Relaxed point defects in PtSe (P42/mmc)

Each is one defect in a periodic cell, named by the atoms that it adds and removes. Nearby atoms may have rearranged, and its site needn't be the most stable one. Unless it was free, the lattice is the bulk crystal's, which may come from another functional.

One Pt vacancy (Pt23Se24, charge -1, atomic moments summing to 0.8 μB), loosely relaxed in r2SCAN:
47
Lattice="3.6691 7.3381 -6.4322 3.6691 7.3381 6.4322 11.0072 0 0" pbc="T T T"
Se 7.333 7.327 -4.827
Se 11.014 7.332 -4.818
Se 14.677 7.475 -4.794
Pt 5.507 3.696 -3.22
Pt 12.836 3.728 -3.234
Pt 5.497 7.335 -3.206
Pt 9.172 7.314 -3.213
Pt 12.85 7.284 -3.199
Pt 12.847 11.011 -3.199
Se 11.01 3.534 -1.64
Se 3.665 3.678 -1.616
Se 7.347 3.682 -1.607
Se 10.993 7.229 -1.59
Se 3.672 7.33 -1.606
Se 7.349 7.38 -1.596
Se 10.993 10.969 -1.591
Se 14.67 11.023 -1.601
Se 7.35 11.122 -1.59
Pt 3.655 1.833 0.001
Pt 7.353 1.838 -0.002
Pt 10.97 5.331 -0.002
Pt 3.697 5.502 -0.004
Pt 7.353 5.53 -0.001
Pt 10.977 9.089 0.001
Pt 14.68 9.175 -0.001
Pt 7.374 9.259 -0.002
Pt 10.998 12.818 0
Pt 14.654 12.847 0.002
Pt 7.374 13.016 0
Se 11.006 3.542 1.645
Se 3.664 3.683 1.613
Se 7.345 3.679 1.606
Se 10.998 7.226 1.589
Se 3.68 7.327 1.6
Se 7.357 7.379 1.59
Se 11 10.968 1.595
Se 14.677 11.02 1.605
Se 7.356 11.119 1.589
Pt 5.503 3.693 3.219
Pt 12.827 3.755 3.232
Pt 5.503 7.343 3.198
Pt 9.177 7.316 3.213
Pt 12.861 7.257 3.198
Pt 12.852 11.012 3.205
Se 7.336 7.331 4.826
Se 11.017 7.327 4.817
Se 14.681 7.468 4.786

One interstitial Pt atom (Pt25Se24, charge +4), loosely relaxed in r2SCAN:
49
Lattice="3.6691 7.3381 -6.4322 3.6691 7.3381 6.4322 11.0072 0 0" pbc="T T T"
Se 7.439 7.289 -4.848
Se 11.045 7.351 -4.815
Se 14.684 7.364 -4.804
Pt 5.516 3.748 -3.238
Pt 5.576 7.109 -3.193
Pt 9.214 7.355 -3.201
Pt 12.882 7.394 -3.188
Pt 9.129 10.926 -3.187
Pt 12.799 10.885 -3.194
Se 10.983 3.649 -1.677
Se 3.689 3.651 -1.652
Se 7.352 3.69 -1.622
Se 3.725 7.301 -1.608
Se 7.386 7.308 -1.579
Se 11.038 7.337 -1.607
Se 10.969 10.973 -1.604
Se 7.318 11.059 -1.56
Se 14.595 11.029 -1.538
Pt 3.853 1.801 -0.079
Pt 10.842 1.824 -0.111
Pt 10.971 5.465 -0.059
Pt 7.341 1.822 -0.028
Pt 3.647 5.468 -0.04
Pt 7.37 5.492 0.022
Pt 14.757 9.144 -0.015
Pt 7.241 9.182 -0.013
Pt 11.029 9.15 -0.002
Pt 11.015 12.838 -0.047
Pt 14.622 12.83 0.038
Pt 7.419 12.88 0.006
Se 7.294 3.619 1.608
Se 3.653 3.714 1.635
Se 10.959 3.751 1.645
Se 3.672 7.297 1.588
Se 10.998 7.281 1.575
Se 7.341 7.356 1.592
Se 7.342 11.02 1.595
Se 11.012 11.009 1.576
Se 14.681 10.972 1.603
Pt 1.812 2.053 1.756
Pt 12.83 7.129 3.215
Pt 9.175 7.348 3.182
Pt 5.501 7.466 3.198
Pt 5.51 10.915 3.2
Pt 12.837 10.997 3.18
Pt 12.771 4.179 3.357
Se 3.669 7.308 4.786
Se 7.352 7.328 4.765
Se 10.972 7.285 4.823

One interstitial Pt atom (Pt25Se24, charge +2), relaxed in r2SCAN:
49
Lattice="3.6691 7.3381 -6.4322 3.6691 7.3381 6.4322 11.0072 0 0" pbc="T T T"
Se 3.674 7.349 -4.81
Se 7.354 7.33 -4.846
Se 11.016 7.363 -4.81
Pt 5.494 9.104 -4.818
Pt 5.507 3.772 -3.236
Pt 9.162 7.361 -3.193
Pt 12.859 7.388 -3.182
Pt 9.169 10.977 -3.192
Pt 12.839 10.969 -3.19
Pt 5.518 7.015 -3.081
Se 10.972 3.675 -1.668
Se 3.686 3.69 -1.645
Se 7.348 3.7 -1.621
Se 3.661 7.304 -1.559
Se 11.008 7.339 -1.606
Se 7.341 11.04 -1.578
Se 11.005 11.002 -1.603
Se 14.66 11.041 -1.565
Se 7.365 7.305 -1.55
Pt 3.944 1.837 -0.112
Pt 10.729 1.844 -0.116
Pt 7.34 1.834 -0.023
Pt 3.623 5.477 0.003
Pt 7.371 5.494 0.034
Pt 11.007 5.479 -0.04
Pt 7.292 9.185 0.002
Pt 11.006 9.171 -0.008
Pt 14.735 9.168 0.001
Pt 7.371 12.878 -0.013
Pt 10.992 12.859 -0.043
Pt 14.67 12.853 0.025
Se 7.336 3.637 1.62
Se 3.687 3.651 1.619
Se 10.987 3.677 1.615
Se 3.674 7.325 1.6
Se 7.345 7.35 1.607
Se 11.006 7.316 1.575
Se 7.339 11.036 1.596
Se 11.001 11.028 1.578
Se 14.679 11.004 1.601
Pt 9.184 7.316 3.183
Pt 12.837 7.254 3.186
Pt 5.506 7.422 3.207
Pt 5.504 10.929 3.205
Pt 12.834 11.036 3.181
Pt 12.834 3.909 3.311
Se 7.376 7.344 4.768
Se 11.004 7.312 4.809
Se 14.646 7.335 4.777

One interstitial Pt atom (Pt25Se24, charge +3, atomic moments summing to 0.9 μB), loosely relaxed in r2SCAN:
49
Lattice="3.6691 7.3381 -6.4322 3.6691 7.3381 6.4322 11.0072 0 0" pbc="T T T"
Se 7.427 7.296 -4.847
Se 11.049 7.358 -4.81
Se 14.682 7.371 -4.807
Pt 5.505 3.707 -3.239
Pt 5.571 7.131 -3.173
Pt 9.212 7.356 -3.2
Pt 12.883 7.379 -3.183
Pt 12.809 10.923 -3.187
Pt 9.131 10.953 -3.189
Se 10.971 3.659 -1.675
Se 3.684 3.649 -1.648
Se 7.342 3.683 -1.624
Se 3.721 7.306 -1.597
Se 7.386 7.308 -1.576
Se 11.038 7.336 -1.606
Se 10.974 10.977 -1.605
Se 7.322 11.056 -1.559
Se 14.612 11.039 -1.54
Pt 3.854 1.798 -0.088
Pt 10.777 1.827 -0.124
Pt 10.991 5.471 -0.054
Pt 7.353 1.827 -0.023
Pt 3.661 5.468 -0.033
Pt 7.361 5.489 0.018
Pt 7.261 9.181 -0.008
Pt 11.023 9.154 -0.004
Pt 14.749 9.154 -0.006
Pt 10.998 12.831 -0.04
Pt 14.634 12.841 0.04
Pt 7.414 12.878 0.007
Se 7.306 3.628 1.613
Se 3.653 3.691 1.622
Se 10.966 3.736 1.638
Se 3.683 7.297 1.586
Se 7.345 7.345 1.594
Se 11.008 7.292 1.577
Se 7.334 11.02 1.6
Se 11.002 11.004 1.581
Se 14.675 10.984 1.606
Pt 1.783 2.015 1.696
Pt 12.843 7.163 3.205
Pt 9.183 7.336 3.182
Pt 5.51 7.426 3.198
Pt 5.501 10.936 3.206
Pt 12.83 11.018 3.181
Pt 12.788 4.133 3.356
Se 3.668 7.307 4.782
Se 7.365 7.317 4.768
Se 10.99 7.294 4.819

One interstitial Pt atom (Pt25Se24, charge +1, atomic moments summing to 0.9 μB), loosely relaxed in r2SCAN:
49
Lattice="3.6691 7.3381 -6.4322 3.6691 7.3381 6.4322 11.0072 0 0" pbc="T T T"
Se 7.367 7.318 -4.839
Se 14.669 7.333 -4.816
Se 11.015 7.362 -4.817
Pt 5.511 9.115 -4.807
Pt 5.505 3.777 -3.236
Pt 9.176 7.368 -3.197
Pt 12.849 7.365 -3.194
Pt 9.171 10.982 -3.197
Pt 12.834 10.979 -3.196
Pt 5.514 7.021 -3.107
Se 10.966 3.682 -1.652
Se 3.69 3.695 -1.637
Se 7.347 3.7 -1.622
Se 3.654 7.304 -1.574
Se 7.365 7.295 -1.567
Se 11.012 7.354 -1.607
Se 7.343 11.035 -1.587
Se 11.002 10.995 -1.606
Se 14.654 11.046 -1.574
Pt 3.939 1.834 -0.102
Pt 10.751 1.845 -0.094
Pt 7.337 1.835 -0.026
Pt 3.633 5.491 0.005
Pt 7.367 5.493 0.03
Pt 11.01 5.503 -0.035
Pt 7.313 9.175 -0.005
Pt 11.001 9.175 -0.001
Pt 14.715 9.171 -0.004
Pt 11.011 12.846 -0.038
Pt 7.355 12.856 -0.004
Pt 14.659 12.853 0.024
Se 7.336 3.642 1.616
Se 3.691 3.662 1.611
Se 10.979 3.692 1.607
Se 3.676 7.332 1.604
Se 7.34 7.344 1.607
Se 11.011 7.325 1.584
Se 7.334 11.021 1.599
Se 11.004 11.027 1.586
Se 14.678 11.004 1.603
Pt 9.182 7.315 3.183
Pt 12.84 7.264 3.193
Pt 5.507 7.392 3.216
Pt 5.502 10.949 3.212
Pt 12.834 11.029 3.184
Pt 12.831 3.912 3.297
Se 7.382 7.332 4.779
Se 10.999 7.312 4.808
Se 14.645 7.326 4.795

Se in place of one Pt atom (Pt23Se25, charge +2), loosely relaxed in r2SCAN:
48
Lattice="3.6691 7.3381 -6.4322 3.6691 7.3381 6.4322 11.0072 0 0" pbc="T T T"
Se 3.666 7.26 -4.77
Se 7.32 7.323 -4.808
Se 10.975 7.348 -4.829
Pt 12.832 3.738 -3.251
Pt 5.486 7.282 -3.196
Pt 9.157 7.37 -3.214
Pt 12.815 7.376 -3.217
Pt 12.826 10.964 -3.218
Se 11.023 3.759 -1.671
Se 3.651 3.695 -1.633
Se 7.318 3.655 -1.607
Se 7.329 7.332 -1.601
Se 10.983 7.344 -1.609
Se 14.65 7.344 -1.6
Se 7.337 11.012 -1.595
Se 10.999 11.015 -1.605
Se 14.651 11.018 -1.598
Pt 3.489 1.838 -0.008
Pt 7.288 1.833 -0.003
Se 11.755 1.835 -0.005
Pt 3.632 5.508 -0.006
Pt 7.34 5.496 -0.007
Pt 11.006 5.484 0.001
Pt 7.291 9.169 -0.001
Pt 10.991 9.177 -0.003
Pt 14.696 9.179 -0.004
Pt 11.043 12.844 -0.002
Pt 14.612 12.849 -0.004
Pt 7.327 12.867 -0.001
Se 3.653 3.697 1.62
Se 7.318 3.663 1.6
Se 7.328 7.325 1.59
Se 10.987 7.34 1.598
Se 14.659 7.336 1.589
Se 7.339 11.012 1.592
Se 11.004 11.01 1.61
Se 14.654 11.013 1.59
Se 11.021 3.753 1.664
Pt 5.498 3.671 3.218
Pt 12.832 3.747 3.243
Pt 5.485 7.256 3.189
Pt 9.157 7.356 3.206
Pt 12.818 7.361 3.206
Pt 12.827 10.942 3.22
Pt 9.168 10.996 3.207
Se 3.667 7.248 4.759
Se 7.324 7.315 4.804
Se 10.976 7.344 4.823

Se in place of one Pt atom (Pt23Se25, charge +1, atomic moments summing to 0.8 μB), relaxed in r2SCAN:
48
Lattice="3.6691 7.3381 -6.4322 3.6691 7.3381 6.4322 11.0072 0 0" pbc="T T T"
Se 3.655 7.234 -4.757
Se 7.334 7.341 -4.822
Se 10.988 7.345 -4.824
Pt 12.847 3.711 -3.239
Pt 5.495 7.322 -3.206
Pt 9.16 7.345 -3.212
Pt 12.821 7.317 -3.204
Se 11.01 3.782 -1.684
Se 3.673 3.668 -1.617
Se 7.332 3.661 -1.614
Se 7.331 7.33 -1.607
Se 14.664 7.334 -1.6
Se 10.987 7.356 -1.606
Se 7.345 10.997 -1.604
Se 10.997 11.02 -1.605
Se 14.666 11.022 -1.595
Pt 3.663 1.835 -0.002
Pt 7.33 1.834 -0.004
Se 11.201 1.837 -0.004
Pt 3.661 5.499 -0.008
Pt 7.326 5.493 -0.007
Pt 11.007 5.513 -0.004
Pt 7.322 9.162 -0.002
Pt 11.014 9.188 -0.003
Pt 14.668 9.173 -0.003
Pt 7.337 12.838 -0.002
Pt 11.015 12.852 -0.003
Pt 14.653 12.851 0
Se 3.672 3.676 1.607
Se 7.33 3.668 1.604
Se 3.665 7.326 1.589
Se 7.339 7.325 1.595
Se 10.994 7.354 1.599
Se 7.349 10.997 1.599
Se 11.002 11.018 1.604
Se 14.674 11.015 1.591
Se 11.008 3.784 1.678
Pt 5.503 3.668 3.215
Pt 9.163 3.682 3.228
Pt 12.842 3.728 3.234
Pt 5.5 7.308 3.194
Pt 9.164 7.339 3.208
Pt 12.827 7.303 3.196
Pt 9.173 10.998 3.208
Pt 12.835 11.009 3.201
Se 3.661 7.228 4.746
Se 7.336 7.338 4.818
Se 10.992 7.337 4.82

Pt in place of one Se atom (Pt25Se23, charge +2), loosely relaxed in r2SCAN:
48
Lattice="3.6691 7.3381 -6.4322 3.6691 7.3381 6.4322 11.0072 0 0" pbc="T T T"
Pt 13.44 7.69 -5.508
Se 7.163 7.322 -4.838
Se 10.827 7.326 -4.777
Pt 5.309 7.309 -3.25
Pt 8.977 7.36 -3.185
Pt 12.933 10.943 -3.225
Pt 12.665 7.467 -3.125
Se 7.332 3.616 -1.604
Se 3.668 3.671 -1.629
Se 11.04 3.655 -1.611
Se 10.83 7.292 -1.553
Se 7.129 7.361 -1.634
Se 14.547 7.355 -1.632
Se 11.095 10.988 -1.616
Se 14.738 11.012 -1.592
Se 7.44 11.059 -1.584
Pt 3.523 1.843 -0.02
Pt 7.349 1.798 0.023
Pt 11.519 1.818 -0.039
Pt 10.987 5.442 0.026
Pt 3.631 5.507 -0.027
Pt 7.306 5.504 -0.047
Pt 11.028 9.144 0.005
Pt 7.251 9.215 -0.022
Pt 14.695 9.162 -0.009
Pt 11.041 12.824 -0.008
Pt 14.624 12.828 0.026
Pt 7.299 12.914 -0.019
Se 11.163 3.611 1.642
Se 3.716 3.698 1.61
Se 7.423 3.671 1.588
Se 3.663 7.322 1.584
Se 7.349 7.344 1.557
Se 11.018 7.31 1.619
Se 11.036 10.99 1.616
Se 14.687 10.97 1.614
Se 7.343 11.076 1.589
Pt 5.591 3.69 3.208
Pt 5.533 7.234 3.155
Pt 12.858 7.347 3.225
Pt 9.175 7.365 3.205
Pt 12.861 10.895 3.243
Pt 5.517 10.981 3.213
Pt 9.181 10.963 3.206
Pt 1.935 3.753 3.266
Se 3.764 7.32 4.775
Se 7.33 7.312 4.806
Se 10.997 7.311 4.823

Pt in place of one Se atom (Pt25Se23, charge +4), relaxed in r2SCAN:
48
Lattice="3.6691 7.3381 -6.4322 3.6691 7.3381 6.4322 11.0072 0 0" pbc="T T T"
Pt 13.168 7.387 -5.875
Se 7.176 7.313 -4.791
Se 10.821 7.334 -4.747
Pt 5.383 7.305 -3.153
Pt 9.013 7.301 -3.154
Pt 12.691 7.36 -3.232
Se 14.537 7.338 -1.651
Se 3.639 3.643 -1.596
Se 7.34 3.632 -1.57
Se 11.045 3.624 -1.618
Se 10.93 7.289 -1.563
Se 7.198 7.386 -1.578
Se 11.019 11 -1.609
Se 7.365 11.1 -1.6
Se 14.662 11.05 -1.583
Pt 3.526 1.837 0.026
Pt 7.374 1.794 0.039
Pt 11.382 1.76 -0.014
Pt 11.099 5.409 0.012
Pt 3.596 5.508 -0.029
Pt 7.278 5.525 -0.02
Pt 11.074 9.143 0.007
Pt 14.596 9.174 -0.035
Pt 7.311 9.286 -0.014
Pt 10.903 12.821 0.004
Pt 7.679 12.945 0.016
Pt 14.706 12.876 0.037
Se 7.398 7.391 1.546
Se 3.658 3.719 1.616
Se 7.363 3.682 1.603
Se 3.681 7.342 1.558
Se 11.067 7.291 1.605
Se 11.004 10.974 1.634
Se 14.679 10.976 1.602
Se 7.399 11.098 1.639
Se 11.086 3.578 1.651
Pt 5.578 7.359 3.124
Pt 5.519 3.745 3.225
Pt 9.191 3.69 3.22
Pt 12.9 7.302 3.22
Pt 9.208 7.353 3.201
Pt 5.51 10.92 3.214
Pt 12.854 10.952 3.246
Pt 12.866 3.829 3.272
Pt 9.18 10.915 3.259
Se 3.842 7.334 4.752
Se 7.34 7.341 4.813
Se 11.033 7.323 4.794

Pt in place of one Se atom (Pt25Se23, charge +3, atomic moments summing to 1 μB), loosely relaxed in r2SCAN:
48
Lattice="3.6691 7.3381 -6.4322 3.6691 7.3381 6.4322 11.0072 0 0" pbc="T T T"
Pt 13.426 7.703 -5.515
Se 7.182 7.315 -4.831
Se 10.832 7.324 -4.779
Pt 5.33 7.288 -3.248
Pt 8.997 7.365 -3.179
Pt 12.927 10.925 -3.223
Pt 12.688 7.512 -3.129
Se 7.323 3.614 -1.602
Se 3.651 3.665 -1.626
Se 11.031 3.651 -1.615
Se 10.849 7.298 -1.552
Se 7.146 7.364 -1.63
Se 14.563 7.353 -1.626
Se 11.087 10.986 -1.613
Se 14.733 11.007 -1.588
Se 7.427 11.077 -1.579
Pt 3.507 1.838 -0.014
Pt 7.352 1.792 0.018
Pt 11.539 1.819 -0.047
Pt 11.002 5.439 0.019
Pt 3.627 5.502 -0.026
Pt 7.308 5.504 -0.046
Pt 11.043 9.142 0.01
Pt 7.231 9.225 -0.027
Pt 14.699 9.158 -0.006
Pt 11.046 12.823 -0.005
Pt 14.599 12.822 0.024
Pt 7.302 12.936 -0.004
Se 7.35 7.352 1.548
Se 11.159 3.61 1.633
Se 3.708 3.699 1.612
Se 7.412 3.666 1.587
Se 3.671 7.316 1.583
Se 11.026 7.305 1.615
Se 11.028 10.986 1.614
Se 14.674 10.965 1.614
Se 7.33 11.077 1.59
Pt 5.582 3.701 3.213
Pt 5.543 7.217 3.153
Pt 9.176 7.376 3.199
Pt 12.864 7.355 3.225
Pt 12.847 10.872 3.243
Pt 5.503 10.974 3.211
Pt 9.169 10.958 3.208
Pt 1.923 3.778 3.265
Se 3.777 7.325 4.772
Se 7.333 7.31 4.808
Se 10.997 7.305 4.821

One Pt vacancy (Pt45Se46, charge -2), relaxed in r2SCAN:
91
Lattice="-7.3381 -11.0072 0 -11.0072 3.6691 6.4322 -3.6691 -3.6691 -12.8645" pbc="T T T"
Se -11.008 -11.117 -11.26
Se -3.669 -3.559 -11.271
Se -7.339 -7.339 -11.248
Pt -9.166 -3.684 -9.655
Pt -5.487 -3.733 -9.653
Pt -12.831 -10.947 -9.648
Pt -9.189 -10.938 -9.641
Pt -12.844 -7.351 -9.641
Pt -9.175 -7.368 -9.638
Se -3.665 -3.7 -8.058
Se -18.344 -11.01 -8.037
Se -14.677 -10.98 -8.036
Se -11.013 -10.987 -8.049
Se -14.68 -7.298 -8.027
Se -11.011 -7.342 -8.036
Se -7.336 -7.347 -8.023
Se -10.999 -3.667 -8.047
Se -7.335 -3.67 -8.042
Pt -3.684 -1.84 -6.461
Pt -18.316 -9.169 -6.423
Pt -11.025 -9.171 -6.427
Pt -7.32 -9.174 -6.403
Pt -14.695 -9.139 -6.425
Pt -18.322 -5.504 -6.429
Pt -11.02 -5.499 -6.437
Pt -7.355 -5.499 -6.427
Pt -14.68 -5.44 -6.429
Pt -10.979 -1.831 -6.435
Pt -7.355 -1.82 -6.437
Pt -14.676 -1.737 -6.435
Se -14.681 -10.992 -4.829
Se -11.003 -11.023 -4.838
Se -18.351 -7.323 -4.814
Se -14.683 -7.293 -4.824
Se -11.005 -7.323 -4.823
Se -7.34 -7.317 -4.804
Se -11.009 -3.663 -4.826
Se -7.345 -3.661 -4.829
Se -3.668 -3.668 -4.841
Se -14.68 -3.592 -4.826
Se -11.008 -0.006 -4.823
Pt -9.153 -11.084 -3.223
Pt -12.837 -11.031 -3.227
Pt -16.512 -7.319 -3.204
Pt -12.841 -7.326 -3.219
Pt -9.158 -7.274 -3.207
Pt -5.517 -7.289 -3.209
Pt -16.508 -3.659 -3.205
Pt -12.843 -3.657 -3.214
Pt -9.17 -3.692 -3.217
Pt -5.505 -3.686 -3.226
Pt -12.854 -0.066 -3.223
Pt -9.17 -0.018 -3.214
Se -7.336 -7.457 -1.592
Se -14.668 -7.36 -1.602
Se -18.345 -7.329 -1.594
Se -11.005 -7.339 -1.608
Se -7.333 -3.755 -1.605
Se -14.669 -3.687 -1.602
Se -11.005 -3.684 -1.604
Se -3.665 -3.677 -1.615
Se -7.328 -0.052 -1.608
Se -11.005 -0.021 -1.609
Se -3.658 -0.023 -1.618
Pt -18.323 -9.181 -0.004
Pt -14.655 -9.213 -0.007
Pt -11.03 -9.184 -0.007
Pt -7.339 -5.61 0.004
Pt -14.658 -5.526 0.006
Pt -11.031 -5.515 0.005
Pt -7.333 -1.905 -0.003
Pt -14.656 -1.848 -0.003
Pt -10.993 -1.847 0.005
Pt -3.687 -1.842 -0.003
Se -18.334 -7.365 1.618
Se -14.675 -7.374 1.605
Se -11.006 -7.344 1.607
Se -14.677 -3.678 1.612
Se -11.013 -3.678 1.616
Se -7.34 -3.745 1.607
Se -11.001 -0.003 1.604
Se -7.331 -0.047 1.596
Se -3.66 -0.014 1.602
Pt -16.518 -7.405 3.219
Pt -12.841 -7.343 3.217
Pt -12.845 -3.66 3.224
Pt -12.837 0.021 3.206
Pt -9.168 0.007 3.209
Se -18.342 -7.237 4.829
Se -14.682 -3.664 4.831
Se -11.003 0.069 4.826
